Relaxed structures from a DFT study of Al substituting for Ru at the Σ9 (221)[1-10] symmetric tilt grain boundary in CsCl-type RuAl

They can include metastable forms and reference structures, such as a clean host or a free molecule. Learned potentials proposed many of the starting structures, and made any amorphous part.

A slab (73 Al and 71 Ru atoms, net moment 5.2 μB), relaxed in r2SCAN with the first 21 atoms held:
144
Lattice="6.328 6.328 0 -6.328 6.328 0 0 0 36.23" pbc="T T F"
Al -2.109 6.254 15.664
Al 2.109 6.254 15.664
Al 0 12.582 15.664
Ru -4.219 7.867 16.067
Ru 0 7.867 16.067
Ru 4.219 7.867 16.067
Ru -2.109 4.2 17.331
Ru 2.109 4.2 17.331
Al -4.219 5.71 17.33
Al 0 5.71 17.33
Al 4.219 5.71 17.33
Ru 0 10.528 17.331
Al 0 2.807 17.37
Al -2.109 9.135 17.37
Al 2.109 9.135 17.37
Ru -4.219 7.859 18.601
Ru 0 7.859 18.601
Ru 4.219 7.859 18.601
Al -2.109 6.256 18.995
Al 2.109 6.256 18.995
Al 0 12.584 18.995
Al -4.219 4.998 6.467
Ru 0.038 4.956 6.474
Ru 4.18 4.954 6.474
Al -0.049 0.104 6.826
Al -2.063 6.432 6.828
Al 2.11 6.45 6.792
Ru -4.22 7.63 7.203
Ru 0.01 7.703 7.256
Ru 4.208 7.704 7.257
Al -0.001 2.714 7.773
Al -2.11 9.041 7.773
Al 2.109 9.065 7.786
Ru -2.123 4.195 8.007
Ru 2.108 4.207 8.029
Ru 0.012 10.523 8.007
Al -0.008 5.644 8.825
Al 4.226 5.644 8.825
Al -4.219 5.659 8.911
Ru 0.002 0.678 9.272
Ru -2.112 7.006 9.272
Ru 2.109 7.01 9.272
Al -2.106 2.109 9.734
Al -4.219 8.429 9.719
Al -0.005 8.437 9.734
Ru 0.003 3.498 10.204
Ru -2.113 9.826 10.203
Ru 2.109 9.82 10.194
Al -2.11 4.87 10.666
Al 2.109 4.88 10.669
Al 0 11.198 10.665
Ru 0.001 6.319 11.226
Ru 4.217 6.319 11.226
Ru -4.219 6.326 11.257
Al -0.002 1.435 11.767
Al -2.107 7.763 11.768
Al 2.109 7.762 11.769
Ru -2.106 2.811 12.232
Ru 2.109 2.812 12.223
Ru -0.004 9.139 12.231
Al 0.002 4.182 12.684
Al -2.112 10.51 12.684
Al 2.109 10.501 12.683
Ru -2.111 5.63 13.164
Ru 2.108 5.632 13.168
Ru 0 11.959 13.164
Al -0.001 7.008 13.648
Al 4.218 7.007 13.648
Al -4.219 7.015 13.661
Ru 0.001 2.11 14.397
Ru -2.109 8.438 14.397
Ru 2.11 8.436 14.4
Al -2.109 3.612 14.673
Al 2.11 3.612 14.669
Al 0 9.94 14.673
Ru -4.218 4.896 15.14
Ru 0 4.896 15.14
Ru 4.219 4.896 15.141
Ru -4.219 4.89 19.518
Ru 0 4.89 19.518
Ru 4.218 4.89 19.518
Al -2.11 3.607 19.982
Al 2.109 3.607 19.982
Al 0 9.935 19.982
Ru 0 2.097 20.278
Ru -2.11 8.425 20.278
Ru 2.109 8.425 20.278
Al -4.219 6.988 21.029
Al -0.001 6.988 21.029
Al 4.218 6.988 21.029
Ru -2.11 5.624 21.489
Ru 2.109 5.624 21.489
Ru -0.001 11.952 21.489
Al -0.001 4.188 21.975
Al -2.11 10.516 21.975
Al 2.109 10.516 21.975
Ru -2.11 2.798 22.42
Ru 2.109 2.798 22.42
Ru 0 9.126 22.42
Al 0 1.427 22.899
Al -2.11 7.755 22.899
Al 2.109 7.755 22.899
Ru -4.219 6.321 23.477
Ru -0.001 6.321 23.477
Ru 4.218 6.321 23.477
Al -2.11 4.882 23.954
Al 2.109 4.882 23.954
Al 0 11.21 23.954
Ru 0 3.507 24.443
Ru -2.109 9.834 24.443
Ru 2.109 9.834 24.443
Al -2.109 2.122 24.914
Al 2.109 2.122 24.914
Al 0 8.45 24.914
Ru 0 0.68 25.411
Ru -2.109 7.008 25.411
Ru 2.11 7.008 25.411
Al -4.219 5.586 25.973
Al 0 5.586 25.973
Al 4.219 5.586 25.973
Ru -2.11 4.217 26.447
Ru 2.109 4.216 26.447
Ru 0 10.544 26.447
Al 0 2.788 26.903
Al -2.11 9.116 26.903
Al 2.109 9.115 26.903
Ru -4.219 7.711 27.359
Ru 0 7.711 27.359
Ru 4.218 7.711 27.359
Al -0.001 0 27.901
Al -2.11 6.328 27.902
Al 2.109 6.328 27.901
Ru -4.22 4.894 28.494
Ru -0.001 4.894 28.494
Ru 4.218 4.894 28.494
Al -2.11 3.473 28.87
Al 2.109 3.473 28.87
Al 0 9.801 28.87
Ru 0 2.109 29.372
Ru -2.109 8.437 29.372
Ru 2.109 8.437 29.372
Al -4.219 7.09 29.735
Al -0.001 7.09 29.735
Al 4.218 7.091 29.735

A slab (73 Al and 71 Ru atoms, net moment 5.5 μB), relaxed in r2SCAN with the first 21 atoms held:
144
Lattice="6.328 6.328 0 -6.328 6.328 0 0 0 36.23" pbc="T T F"
Al -2.109 6.254 15.664
Al 2.109 6.254 15.664
Al 0 12.582 15.664
Ru -4.219 7.867 16.067
Ru 0 7.867 16.067
Ru 4.219 7.867 16.067
Ru -2.109 4.2 17.331
Ru 2.109 4.2 17.331
Al -4.219 5.71 17.33
Al 0 5.71 17.33
Al 4.219 5.71 17.33
Ru 0 10.528 17.331
Al 0 2.807 17.37
Al -2.109 9.135 17.37
Al 2.109 9.135 17.37
Ru -4.219 7.859 18.601
Ru 0 7.859 18.601
Ru 4.219 7.859 18.601
Al -2.109 6.256 18.995
Al 2.109 6.256 18.995
Al 0 12.584 18.995
Ru -0.021 5.009 6.517
Ru 4.236 5.009 6.516
Al 2.109 6.485 6.796
Al -6.231 6.372 6.854
Al -2.209 6.372 6.855
Ru -0.024 7.677 7.27
Ru 4.241 7.677 7.27
Ru -4.22 7.759 7.276
Al 2.108 9.146 7.724
Al 0.01 2.722 7.784
Al -2.121 9.05 7.785
Ru 2.108 4.262 8.026
Ru -2.025 4.173 8.106
Ru -0.086 10.501 8.106
Al -4.22 5.561 8.655
Al 0.002 5.668 8.875
Al 4.215 5.668 8.874
Ru 0.035 0.672 9.292
Ru -2.146 6.999 9.292
Ru 2.108 7.041 9.262
Al 2.108 2.135 9.731
Al -0.012 8.424 9.75
Al 4.229 8.424 9.751
Ru 0.007 3.498 10.221
Ru -2.118 9.826 10.221
Ru 2.109 9.83 10.173
Al -2.111 4.866 10.678
Al 2.109 4.896 10.673
Al 0.001 11.194 10.678
Ru -4.219 6.312 11.166
Ru 0 6.322 11.247
Ru 4.219 6.322 11.247
Al 0.005 1.433 11.778
Al -2.114 7.761 11.779
Al 2.109 7.772 11.765
Ru -2.107 2.81 12.238
Ru 2.109 2.815 12.227
Ru -0.003 9.138 12.237
Al 0.001 4.179 12.693
Al -2.112 10.507 12.693
Al 2.109 10.514 12.667
Ru -2.114 5.628 13.168
Ru 2.108 5.636 13.168
Ru 0.002 11.957 13.168
Al -4.219 7.001 13.621
Al -0.003 7.011 13.659
Al 4.22 7.011 13.658
Ru 0.011 2.107 14.399
Ru -2.119 8.435 14.399
Ru 2.11 8.44 14.399
Al -2.106 3.611 14.676
Al 2.11 3.616 14.673
Al -0.002 9.939 14.676
Ru -4.219 4.897 15.136
Ru 0 4.896 15.143
Ru 4.219 4.896 15.143
Ru -4.219 4.891 19.519
Ru 0 4.89 19.519
Ru 4.219 4.89 19.519
Al -2.11 3.607 19.982
Al 2.109 3.607 19.984
Al 0.001 9.934 19.983
Ru 0 2.1 20.279
Ru -2.11 8.427 20.278
Ru 2.109 8.424 20.28
Al -4.219 6.992 21.026
Al -0.002 6.99 21.028
Al 4.219 6.989 21.028
Ru -2.111 5.623 21.49
Ru 2.108 5.625 21.488
Ru -0.001 11.951 21.49
Al -0.001 4.187 21.975
Al -2.11 10.515 21.975
Al 2.109 10.513 21.978
Ru -2.111 2.798 22.421
Ru 2.109 2.8 22.425
Ru 0.001 9.126 22.421
Al -0.002 1.429 22.893
Al -2.108 7.756 22.894
Al 2.109 7.753 22.909
Ru -4.22 6.325 23.465
Ru -0.002 6.32 23.474
Ru 4.219 6.32 23.474
Al -2.112 4.882 23.959
Al 2.109 4.889 23.954
Al 0.001 11.209 23.959
Ru -0.001 3.505 24.44
Ru -2.109 9.833 24.44
Ru 2.109 9.831 24.45
Al -2.113 2.122 24.918
Al 2.109 2.116 24.923
Al 0.004 8.45 24.918
Ru -0.003 0.686 25.404
Ru -2.106 7.014 25.403
Ru 2.109 7.01 25.421
Al -4.219 5.604 25.928
Al -0.003 5.587 25.972
Al 4.221 5.587 25.972
Ru 2.109 4.211 26.434
Ru -2.112 4.216 26.458
Ru 0.002 10.544 26.459
Al 0.005 2.784 26.902
Al -2.116 9.112 26.902
Al 2.109 9.117 26.934
Ru -4.219 7.696 27.385
Ru 0.003 7.714 27.373
Ru 4.214 7.714 27.373
Al -2.086 6.336 27.896
Al 2.109 6.311 27.897
Al 6.304 6.336 27.896
Ru -4.219 4.943 28.464
Ru 0.011 4.887 28.491
Ru 4.207 4.886 28.491
Al -2.114 3.462 28.863
Al 2.109 3.471 28.862
Al 0.005 9.79 28.863
Ru 0.014 2.122 29.37
Ru -2.124 8.45 29.37
Ru 2.109 8.388 29.452
Al -4.22 7.068 29.784
Al -0.052 7.066 29.753
Al 4.269 7.066 29.753
Al 2.111 10.429 30.683

A slab (73 Al and 71 Ru atoms, net moment 4.3 μB), relaxed in r2SCAN with the first 21 atoms held:
144
Lattice="6.328 6.328 0 -6.328 6.328 0 0 0 36.23" pbc="T T F"
Al -2.109 6.254 15.664
Al 2.109 6.254 15.664
Al 0 12.582 15.664
Ru -4.219 7.867 16.067
Ru 0 7.867 16.067
Ru 4.219 7.867 16.067
Ru -2.109 4.2 17.331
Ru 2.109 4.2 17.331
Al -4.219 5.71 17.33
Al 0 5.71 17.33
Al 4.219 5.71 17.33
Ru 0 10.528 17.331
Al 0 2.807 17.37
Al -2.109 9.135 17.37
Al 2.109 9.135 17.37
Ru -4.219 7.859 18.601
Ru 0 7.859 18.601
Ru 4.219 7.859 18.601
Al -2.109 6.256 18.995
Al 2.109 6.256 18.995
Al 0 12.584 18.995
Ru -4.213 4.947 6.369
Ru 4.211 4.949 6.368
Al -0.002 10.012 6.406
Ru -0.002 4.981 6.503
Al -2.174 6.423 6.814
Al 2.17 6.422 6.815
Al -0.001 12.599 6.902
Ru -0.001 7.685 7.232
Ru -4.281 7.693 7.279
Ru 4.277 7.693 7.278
Al -2.162 9.1 7.741
Al 2.158 9.1 7.742
Al -0.001 2.73 7.79
Ru -2.079 4.204 8.061
Ru 2.077 4.204 8.061
Al -4.214 5.608 8.749
Al 4.211 5.608 8.749
Al -0.001 5.641 8.861
Ru -0.001 0.686 9.325
Ru -2.114 7.05 9.26
Ru 2.113 7.049 9.26
Al -2.109 2.12 9.729
Al 2.107 2.12 9.73
Al 0 8.427 9.722
Ru -0.001 3.496 10.23
Ru -2.115 9.827 10.214
Ru 2.114 9.827 10.214
Al -2.106 4.901 10.664
Al 2.105 4.9 10.664
Al -0.001 11.212 10.75
Ru -4.23 6.312 11.185
Ru 0 6.324 11.227
Ru 4.229 6.313 11.185
Al 0 1.43 11.809
Al -2.113 7.747 11.773
Al 2.112 7.747 11.773
Ru -2.11 2.816 12.229
Ru 2.109 2.816 12.229
Ru -0.001 9.131 12.221
Al -0.001 4.185 12.691
Al -2.105 10.52 12.691
Al 2.103 10.52 12.692
Ru -2.11 5.625 13.169
Ru 2.108 5.626 13.169
Ru -0.001 11.958 13.193
Al -4.215 7.003 13.629
Al -0.001 7.007 13.65
Al 4.214 7.003 13.629
Ru 0.001 2.108 14.393
Ru -2.115 8.435 14.393
Ru 2.115 8.436 14.392
Al -2.107 3.61 14.674
Al 2.108 3.61 14.673
Al 0 9.931 14.673
Ru -4.219 4.896 15.141
Ru 0 4.896 15.143
Ru 4.219 4.896 15.141
Ru -4.218 4.891 19.518
Ru 0 4.891 19.519
Ru 4.218 4.891 19.518
Al -2.109 3.608 19.982
Al 2.109 3.608 19.982
Al 0 9.935 19.982
Ru 0 2.097 20.279
Ru -2.109 8.425 20.279
Ru 2.109 8.425 20.279
Al -4.219 6.988 21.03
Al -0.001 6.989 21.03
Al 4.218 6.988 21.03
Ru -2.11 5.624 21.489
Ru 2.108 5.624 21.489
Ru -0.001 11.952 21.489
Al -0.001 4.188 21.976
Al -2.11 10.516 21.975
Al 2.109 10.516 21.975
Ru -2.11 2.798 22.42
Ru 2.109 2.798 22.42
Ru 0 9.126 22.42
Al 0 1.427 22.899
Al -2.11 7.755 22.899
Al 2.109 7.755 22.899
Ru -4.219 6.321 23.477
Ru -0.001 6.322 23.477
Ru 4.218 6.321 23.477
Al -2.11 4.882 23.955
Al 2.109 4.882 23.955
Al 0 11.21 23.955
Ru 0 3.507 24.444
Ru -2.11 9.835 24.443
Ru 2.109 9.835 24.443
Al -2.109 2.123 24.914
Al 2.109 2.123 24.914
Al 0 8.451 24.914
Ru 0 0.68 25.411
Ru -2.109 7.008 25.411
Ru 2.11 7.008 25.411
Al -4.219 5.586 25.973
Al 0 5.586 25.973
Al 4.218 5.586 25.973
Ru -2.11 4.217 26.448
Ru 2.109 4.217 26.448
Ru -0.001 10.545 26.448
Al -0.001 2.788 26.904
Al -2.11 9.116 26.904
Al 2.109 9.116 26.904
Ru -4.219 7.711 27.359
Ru -0.001 7.711 27.359
Ru 4.218 7.711 27.359
Al -0.001 0.001 27.902
Al -2.11 6.328 27.902
Al 2.108 6.329 27.902
Ru -4.22 4.895 28.494
Ru -0.001 4.895 28.494
Ru 4.218 4.895 28.494
Al -2.11 3.473 28.87
Al 2.109 3.473 28.87
Al 0 9.801 28.871
Ru 0 2.109 29.372
Ru -2.109 8.437 29.372
Ru 2.109 8.437 29.372
Al -4.219 7.091 29.735
Al -0.001 7.091 29.735
Al 4.218 7.091 29.735

A slab (72 Al and 72 Ru atoms, net moment 8.1 μB), relaxed in r2SCAN with the first 21 atoms held:
144
Lattice="6.328 6.328 0 -6.328 6.328 0 0 0 36.23" pbc="T T F"
Al -2.109 6.254 15.664
Al 2.109 6.254 15.664
Al 0 12.582 15.664
Ru -4.219 7.867 16.067
Ru 0 7.867 16.067
Ru 4.219 7.867 16.067
Ru -2.109 4.2 17.331
Ru 2.109 4.2 17.331
Al -4.219 5.71 17.33
Al 0 5.71 17.33
Al 4.219 5.71 17.33
Ru 0 10.528 17.331
Al 0 2.807 17.37
Al -2.109 9.135 17.37
Al 2.109 9.135 17.37
Ru -4.219 7.859 18.601
Ru 0 7.859 18.601
Ru 4.219 7.859 18.601
Al -2.109 6.256 18.995
Al 2.109 6.256 18.995
Al 0 12.584 18.995
Ru -0.021 5.011 6.516
Ru 4.237 5.011 6.514
Al 2.109 6.486 6.795
Al -6.23 6.372 6.854
Al -2.21 6.372 6.854
Ru -0.025 7.676 7.269
Ru 4.241 7.677 7.269
Ru -4.22 7.759 7.276
Al 2.108 9.146 7.723
Al 0.01 2.722 7.784
Al -2.121 9.05 7.783
Ru 2.108 4.263 8.025
Ru -2.025 4.173 8.106
Ru -0.087 10.501 8.105
Al -4.22 5.561 8.655
Al 0.002 5.668 8.876
Al 4.215 5.668 8.874
Ru 0.035 0.672 9.291
Ru -2.146 6.999 9.291
Ru 2.108 7.041 9.262
Al 2.108 2.135 9.731
Al -0.012 8.425 9.75
Al 4.229 8.425 9.751
Ru 0.008 3.498 10.221
Ru -2.118 9.826 10.22
Ru 2.109 9.83 10.173
Al -2.111 4.867 10.678
Al 2.109 4.896 10.673
Al 0.001 11.195 10.678
Ru -4.219 6.312 11.167
Ru 0 6.322 11.247
Ru 4.219 6.322 11.247
Al 0.005 1.433 11.778
Al -2.115 7.761 11.778
Al 2.109 7.772 11.764
Ru -2.107 2.81 12.238
Ru 2.109 2.815 12.227
Ru -0.003 9.138 12.237
Al 0.001 4.179 12.693
Al -2.111 10.507 12.693
Al 2.109 10.514 12.667
Ru -2.114 5.629 13.168
Ru 2.108 5.636 13.168
Ru 0.002 11.957 13.168
Al -4.219 7.001 13.622
Al -0.002 7.011 13.659
Al 4.22 7.01 13.658
Ru 0.011 2.107 14.399
Ru -2.119 8.435 14.399
Ru 2.11 8.44 14.399
Al -2.106 3.611 14.676
Al 2.11 3.616 14.673
Al -0.002 9.939 14.676
Ru -4.219 4.897 15.135
Ru 0 4.896 15.143
Ru 4.219 4.896 15.143
Ru -4.218 4.888 19.515
Ru 0 4.89 19.52
Ru 4.218 4.89 19.52
Al -2.109 3.607 19.985
Al 2.109 3.605 19.984
Al 0.001 9.935 19.985
Ru -0.003 2.1 20.281
Ru -2.106 8.428 20.281
Ru 2.109 8.422 20.278
Al -4.219 6.995 21.008
Al -0.002 6.99 21.032
Al 4.22 6.989 21.032
Ru -2.109 5.624 21.492
Ru 2.108 5.623 21.488
Ru -0.002 11.952 21.493
Al -0.001 4.187 21.982
Al -2.109 10.515 21.981
Al 2.109 10.508 21.966
Ru -2.109 2.799 22.426
Ru 2.109 2.798 22.424
Ru 0 9.127 22.427
Al -0.004 1.43 22.901
Al 2.109 7.749 22.896
Al -2.106 7.758 22.9
Ru -4.219 6.327 23.428
Ru -0.001 6.319 23.483
Ru 4.219 6.318 23.483
Al -2.109 4.884 23.97
Al 2.109 4.873 23.951
Al 0 11.212 23.97
Ru 2.109 9.824 24.428
Ru -0.006 3.504 24.455
Ru -2.104 9.832 24.455
Al -2.116 2.124 24.929
Al -4.219 8.426 24.922
Al 0.007 8.452 24.93
Ru -0.019 0.69 25.412
Ru -2.091 7.018 25.412
Ru 2.109 6.993 25.401
Al -4.219 5.624 25.814
Al -0.004 5.592 25.988
Al 4.222 5.592 25.988
Ru 2.109 4.185 26.431
Ru -2.127 4.218 26.501
Ru 0.016 10.546 26.501
Al 0.014 2.772 26.927
Al -2.124 9.101 26.927
Al 2.109 9.083 26.865
Ru -4.219 7.637 27.396
Ru 0.018 7.745 27.403
Ru 4.2 7.745 27.402
Al -2.054 6.346 27.909
Al 2.109 6.291 27.858
Al 6.271 6.346 27.909
Ru -4.219 4.911 28.313
Ru 0.034 4.884 28.494
Ru 4.183 4.884 28.495
Al 2.108 3.433 28.87
Al -2.08 3.526 29.012
Al -0.03 9.855 29.012
Ru 0.016 2.096 29.397
Ru -2.126 8.425 29.396
Ru 2.109 8.422 29.38
Al -4.217 6.978 29.819
Al -0.022 7.058 29.768
Al 4.238 7.058 29.768
Ru -4.22 4.246 30.574
